Relaxed crystal structures

LaMgTiN3 (I4mm), relaxed in r2SCAN:
{"group": "I4mm", "cell": {"a": 3.92, "c": 10.526}, "sites": [["La", "2a", 0, 0, 0], ["Mg", "2a", 0, 0, 0.2797], ["Ti", "2a", 0, 0, 0.6555], ["N", "2a", 0, 0, 0.4749], ["N", "4b", 0, 0.5, 0.1929]]}

LaMgTiN3 (C2/c), relaxed in r2SCAN:
{"group": "C2/c", "cell": {"a": 5.425, "b": 10.726, "c": 5.421, "beta": 102.09}, "sites": [["La", "4e", 0, 0.7459, 0.25], ["Mg", "4e", 0, 0.437, 0.25], ["Ti", "4e", 0, 0.054, 0.25], ["N", "4e", 0, 0.2363, 0.25], ["N", "8f", 0.235, 0.0498, -0.0085]]}

LaMgTiN3 (Cmcm), relaxed in r2SCAN:
{"group": "Cmcm", "cell": {"a": 5.536, "b": 10.316, "c": 5.501}, "sites": [["La", "4c", 0, 0.7423, 0.25], ["Mg", "4c", 0, 0.4398, 0.25], ["Ti", "4c", 0, 0.0552, 0.25], ["N", "4c", 0, 0.2403, 0.25], ["N", "8e", 0.2402, 0, 0]]}

LaMgTiN3 (Cmcm), relaxed in r2SCAN:
{"group": "Cmcm", "cell": {"a": 3.386, "b": 11.262, "c": 8.049}, "sites": [["La", "4c", 0, 0.728, 0.25], ["Mg", "4c", 0, 0.4642, 0.25], ["Ti", "4a", 0, 0, 0], ["N", "4c", 0, 0.0569, 0.25], ["N", "8f", 0, 0.3771, 0.0412]]}

LaMgTiN3 (Pnma), relaxed in r2SCAN:
{"group": "Pnma", "cell": {"a": 7.774, "b": 3.691, "c": 12.418}, "sites": [["La", "4c", 0.7076, 0.25, 0.0358], ["Mg", "4c", 0.0178, 0.25, 0.8016], ["Ti", "4c", 0.2392, 0.25, 0.1888], ["N", "4c", 0.0228, 0.25, 0.1267], ["N", "4c", 0.3931, 0.25, 0.0723], ["N", "4c", 0.2695, 0.25, 0.7621]]}

YMgTiN3 (Pnma), relaxed in r2SCAN:
{"group": "Pnma", "cell": {"a": 8.852, "b": 3.312, "c": 11.054}, "sites": [["Y", "4c", 0.8336, 0.25, 0.0313], ["Mg", "4c", -0.0181, 0.25, 0.6074], ["Ti", "4c", 0.2322, 0.25, 0.2012], ["N", "4c", 0.0717, 0.25, 0.0965], ["N", "4c", 0.3822, 0.25, 0.0775], ["N", "4c", 0.2663, 0.25, 0.806]]}

LaMgTiN3 (Pna21), relaxed in r2SCAN:
{"group": "Pna2_1", "cell": {"a": 6.113, "b": 10.812, "c": 5.43}, "sites": [["La", "4a", 0.3012, -0.0117, 0.49], ["Ti", "4a", 0.1896, 0.1718, 0.0171], ["Mg", "4a", 0.1423, 0.8193, 0.0061], ["N", "4a", 0.1718, 0.1797, 0.3603], ["N", "4a", 0.1029, 0.7942, 0.3911], ["N", "4a", 0.2862, 0.0035, 0.9712]]}

LaMgTiN3 (Imm2), relaxed in r2SCAN:
{"group": "Imm2", "cell": {"a": 3.435, "b": 4.207, "c": 10.666}, "sites": [["La", "2a", 0, 0, -0.006], ["Mg", "2a", 0, 0, 0.2978], ["Ti", "2a", 0, 0, 0.6798], ["N", "2a", 0, 0, 0.4989], ["N", "2b", 0, 0.5, 0.2767], ["N", "2b", 0, 0.5, 0.6806]]}

LaMgTiN3 (Fddd), relaxed in r2SCAN:
{"group": "Fddd", "origin": 2, "cell": {"a": 6.814, "b": 8.431, "c": 21.489}, "sites": [["La", "8a", 0.125, 0.125, 0.125], ["La", "8b", 0.125, 0.125, 0.625], ["Ti", "16g", 0.125, 0.125, 0.9728], ["Mg", "16g", 0.125, 0.125, 0.4688], ["N", "16g", 0.125, 0.125, 0.8818], ["N", "32h", 0.886, 0.1213, 0.0248]]}

LaMgTiN3 (Cc), relaxed in r2SCAN:
{"group": "Cc", "cell": {"a": 5.43, "b": 10.725, "c": 5.426, "beta": 102.11}, "sites": [["La", "4a", 0, 0.2459, 0], ["Mg", "4a", 0.011, 0.063, 0.5095], ["Ti", "4a", 0.0113, 0.446, 0.5156], ["N", "4a", 0.0293, 0.2637, 0.5283], ["N", "4a", 0.2454, 0.4499, 0.2504], ["N", "4a", 0.2759, 0.0496, 0.2681]]}
